Relaxed structures from a DFT study of the reaction InCH3(g) → InCH3* (adsorption of a growth species) on clean AlN(10-10)

They can include metastable forms and reference structures, such as a clean host or a free molecule. Learned potentials proposed many of the starting structures, and made any amorphous part.

A slab (Al48CH19InN48), relaxed in r2SCAN+rVV10 with the first 48 atoms held:
117
Lattice="12.4152 0 0 0 9.9456 0 0 0 25" pbc="T T F"
H 0 4.48 6
H 3.104 4.48 6
H 6.208 4.48 6
H 9.311 4.48 6
H 0 9.453 6
H 3.104 9.453 6
H 6.208 9.453 6
H 9.311 9.453 6
H 0 2.213 6.542
H 3.104 2.213 6.542
H 6.208 2.213 6.542
H 9.311 2.213 6.542
H 0 7.186 6.542
H 3.104 7.186 6.542
H 6.208 7.186 6.542
H 9.311 7.186 6.542
Al 0 0 7.501
Al 3.104 0 7.501
Al 6.208 0 7.501
Al 9.311 0 7.501
N 0 1.898 7.501
N 3.104 1.898 7.501
N 6.208 1.898 7.501
N 9.311 1.898 7.501
Al 0 4.973 7.501
Al 3.104 4.973 7.501
Al 6.208 4.973 7.501
Al 9.311 4.973 7.501
N 0 6.871 7.501
N 3.104 6.871 7.501
N 6.208 6.871 7.501
N 9.311 6.871 7.501
Al 1.552 2.486 8.397
Al 4.656 2.486 8.397
Al 7.76 2.486 8.397
Al 10.863 2.486 8.397
N 1.552 4.385 8.397
N 4.656 4.385 8.397
N 7.76 4.385 8.397
N 10.863 4.385 8.397
Al 1.552 7.459 8.397
Al 4.656 7.459 8.397
Al 7.76 7.459 8.397
Al 10.863 7.459 8.397
N 1.552 9.357 8.397
N 4.656 9.357 8.397
N 7.76 9.357 8.397
N 10.863 9.357 8.397
N 1.552 1.875 10.181
N 4.664 1.878 10.182
N 7.759 1.874 10.172
N 10.855 1.878 10.182
Al 1.552 4.936 10.197
Al 4.656 4.933 10.196
Al 7.759 4.934 10.195
Al 10.863 4.933 10.196
N 1.552 6.85 10.179
N 4.653 6.847 10.176
N 7.759 6.846 10.174
N 10.866 6.847 10.176
Al 1.552 9.911 10.202
Al 4.656 9.917 10.195
Al 7.759 9.919 10.186
Al 10.863 9.917 10.195
Al 3.109 2.48 11.05
Al 12.41 2.48 11.049
Al 6.206 7.443 11.037
Al 9.313 7.442 11.037
Al 0 7.455 11.045
Al 3.104 7.455 11.045
Al 6.227 2.489 11.071
Al 9.292 2.489 11.07
N 0.001 4.366 11.087
N 3.103 4.366 11.087
N 6.208 4.372 11.082
N 9.311 4.373 11.082
N 3.109 9.34 11.097
N 6.215 9.33 11.086
N 9.304 9.329 11.085
N 12.41 9.34 11.097
N 3.106 1.852 12.89
N 6.224 1.859 12.878
N 9.296 1.859 12.877
N 12.413 1.852 12.89
N 3.105 6.828 12.88
N 6.203 6.824 12.872
N 9.316 6.824 12.872
N 12.414 6.828 12.881
Al 6.191 9.917 12.913
Al 9.328 9.917 12.911
Al 3.107 4.923 12.958
Al 6.222 4.905 12.956
Al 9.297 4.905 12.956
Al 12.412 4.923 12.958
Al 3.106 9.901 12.972
Al 12.413 9.901 12.972
Al 1.552 2.598 13.527
Al 4.672 2.592 13.522
Al 10.847 2.591 13.521
Al 7.76 7.509 13.521
Al 1.552 7.562 13.526
Al 4.657 7.561 13.523
Al 10.862 7.561 13.523
N 1.552 4.348 13.725
N 4.658 4.343 13.721
N 10.861 4.343 13.721
N 7.76 4.353 13.731
N 1.552 9.311 13.737
N 4.674 9.315 13.743
N 10.845 9.315 13.743
Al 7.76 2.552 13.801
N 7.76 9.29 13.752
In 7.775 0.556 15.699
H 7.887 7.954 16.765
C 7.798 8.945 17.216
H 6.878 8.975 17.803
H 8.638 9.089 17.899

A slab (Al48CH19InN48), relaxed in r2SCAN+rVV10 with the first 48 atoms held:
117
Lattice="12.4152 0 0 0 9.9456 0 0 0 25" pbc="T T F"
H 0 4.48 6
H 3.104 4.48 6
H 6.208 4.48 6
H 9.311 4.48 6
H 0 9.453 6
H 3.104 9.453 6
H 6.208 9.453 6
H 9.311 9.453 6
H 0 2.213 6.542
H 3.104 2.213 6.542
H 6.208 2.213 6.542
H 9.311 2.213 6.542
H 0 7.186 6.542
H 3.104 7.186 6.542
H 6.208 7.186 6.542
H 9.311 7.186 6.542
Al 0 0 7.501
Al 3.104 0 7.501
Al 6.208 0 7.501
Al 9.311 0 7.501
N 0 1.898 7.501
N 3.104 1.898 7.501
N 6.208 1.898 7.501
N 9.311 1.898 7.501
Al 0 4.973 7.501
Al 3.104 4.973 7.501
Al 6.208 4.973 7.501
Al 9.311 4.973 7.501
N 0 6.871 7.501
N 3.104 6.871 7.501
N 6.208 6.871 7.501
N 9.311 6.871 7.501
Al 1.552 2.486 8.397
Al 4.656 2.486 8.397
Al 7.76 2.486 8.397
Al 10.863 2.486 8.397
N 1.552 4.385 8.397
N 4.656 4.385 8.397
N 7.76 4.385 8.397
N 10.863 4.385 8.397
Al 1.552 7.459 8.397
Al 4.656 7.459 8.397
Al 7.76 7.459 8.397
Al 10.863 7.459 8.397
N 1.552 9.357 8.397
N 4.656 9.357 8.397
N 7.76 9.357 8.397
N 10.863 9.357 8.397
N 1.552 1.878 10.177
N 4.65 1.876 10.172
N 7.755 1.874 10.172
N 10.872 1.874 10.169
Al 1.551 4.938 10.207
Al 4.662 4.945 10.209
Al 7.751 4.949 10.187
Al 10.866 4.951 10.188
N 1.551 6.846 10.185
N 4.666 6.849 10.187
N 7.759 6.846 10.174
N 10.855 6.853 10.184
Al 1.554 9.908 10.196
Al 4.656 9.903 10.194
Al 7.754 9.903 10.195
Al 10.866 9.904 10.19
Al 0.003 2.482 11.038
Al 3.105 2.482 11.045
Al 6.199 2.484 11.032
Al 9.314 2.472 11.014
N 3.105 4.366 11.102
N 6.223 4.368 11.117
N 9.31 4.359 11.07
N 12.4 4.368 11.115
Al 6.231 7.447 11.095
Al 3.112 7.451 11.054
Al 9.286 7.461 11.076
Al 12.41 7.453 11.051
N 0.002 9.339 11.086
N 3.102 9.338 11.086
N 6.203 9.333 11.072
N 9.316 9.341 11.064
N 9.333 1.849 12.83
N 6.181 1.85 12.843
N 0.005 1.862 12.873
N 3.1 1.854 12.878
Al 9.303 4.956 12.868
N 3.106 6.825 12.896
N 6.241 6.834 12.914
N 9.29 6.837 12.888
N 12.404 6.824 12.901
Al 6.212 9.881 12.933
Al 9.302 9.884 12.923
Al 3.108 4.928 12.981
Al 6.221 4.947 12.999
Al 12.404 4.932 12.99
Al 0.001 9.899 12.952
Al 3.108 9.894 12.956
Al 7.755 2.479 13.476
Al 1.557 2.592 13.527
Al 4.653 2.588 13.52
Al 10.862 2.568 13.493
Al 1.552 7.571 13.531
Al 4.679 7.56 13.533
Al 10.838 7.583 13.511
N 1.542 4.341 13.747
N 1.55 9.321 13.724
N 4.657 9.314 13.717
N 10.861 9.333 13.712
N 7.762 9.385 13.688
N 4.667 4.336 13.753
N 7.813 4.26 13.778
N 10.804 4.335 13.788
Al 7.761 7.57 13.877
In 9.074 4.255 15.797
C 7.775 6.972 15.777
H 7.163 6.088 16.001
H 8.787 6.798 16.181
H 7.387 7.78 16.408

A slab (Al48CH19InN48), relaxed in r2SCAN+rVV10 with the first 48 atoms held:
117
Lattice="12.4152 0 0 0 9.9456 0 0 0 25" pbc="T T F"
H 0 4.48 6
H 3.104 4.48 6
H 6.208 4.48 6
H 9.311 4.48 6
H 0 9.453 6
H 3.104 9.453 6
H 6.208 9.453 6
H 9.311 9.453 6
H 0 2.213 6.542
H 3.104 2.213 6.542
H 6.208 2.213 6.542
H 9.311 2.213 6.542
H 0 7.186 6.542
H 3.104 7.186 6.542
H 6.208 7.186 6.542
H 9.311 7.186 6.542
Al 0 0 7.501
Al 3.104 0 7.501
Al 6.208 0 7.501
Al 9.311 0 7.501
N 0 1.898 7.501
N 3.104 1.898 7.501
N 6.208 1.898 7.501
N 9.311 1.898 7.501
Al 0 4.973 7.501
Al 3.104 4.973 7.501
Al 6.208 4.973 7.501
Al 9.311 4.973 7.501
N 0 6.871 7.501
N 3.104 6.871 7.501
N 6.208 6.871 7.501
N 9.311 6.871 7.501
Al 1.552 2.486 8.397
Al 4.656 2.486 8.397
Al 7.76 2.486 8.397
Al 10.863 2.486 8.397
N 1.552 4.385 8.397
N 4.656 4.385 8.397
N 7.76 4.385 8.397
N 10.863 4.385 8.397
Al 1.552 7.459 8.397
Al 4.656 7.459 8.397
Al 7.76 7.459 8.397
Al 10.863 7.459 8.397
N 1.552 9.357 8.397
N 4.656 9.357 8.397
N 7.76 9.357 8.397
N 10.863 9.357 8.397
N 1.559 1.881 10.19
N 4.649 1.875 10.166
N 7.766 1.875 10.167
N 10.858 1.881 10.19
Al 1.554 4.933 10.205
Al 4.646 4.94 10.183
Al 7.769 4.94 10.183
Al 10.861 4.933 10.205
N 1.553 6.846 10.182
N 4.651 6.847 10.176
N 7.764 6.847 10.175
N 10.861 6.846 10.183
Al 1.553 9.914 10.199
Al 4.653 9.914 10.192
Al 7.762 9.914 10.192
Al 10.863 9.914 10.199
Al 6.207 2.47 11.027
N 6.208 4.362 11.043
Al 6.208 7.463 11.028
Al 0 2.481 11.056
Al 3.121 2.477 11.073
Al 9.295 2.477 11.071
N 0 4.366 11.1
N 3.114 4.365 11.105
N 9.301 4.365 11.105
Al 0 7.453 11.051
Al 3.104 7.457 11.052
Al 9.31 7.456 11.053
N 0 9.339 11.089
N 3.104 9.343 11.092
N 6.208 9.334 11.067
N 9.311 9.342 11.091
N 6.206 1.837 12.794
Al 6.208 4.94 12.836
N 0.001 1.856 12.895
N 3.134 1.866 12.921
N 9.284 1.864 12.918
N 0 6.821 12.89
N 3.112 6.817 12.892
N 6.209 6.827 12.853
N 9.301 6.817 12.895
Al 6.207 9.901 12.929
Al 0 4.92 12.975
Al 3.117 4.916 12.972
Al 9.298 4.915 12.973
Al 0 9.897 12.963
Al 3.108 9.906 12.966
Al 9.307 9.905 12.965
Al 1.563 2.587 13.542
Al 10.853 2.586 13.541
Al 1.555 7.563 13.529
Al 4.665 7.571 13.522
Al 7.749 7.572 13.53
Al 10.859 7.563 13.53
Al 4.723 2.522 13.649
Al 7.694 2.519 13.637
N 1.562 4.34 13.742
N 4.708 4.339 13.725
N 7.705 4.333 13.724
N 10.853 4.339 13.742
N 1.554 9.313 13.725
N 4.664 9.317 13.715
N 7.751 9.319 13.715
N 10.861 9.313 13.725
In 6.196 3.93 15.656
H 5.718 6.639 15.966
C 6.309 5.925 16.553
H 7.352 6.255 16.554
H 5.94 5.964 17.578
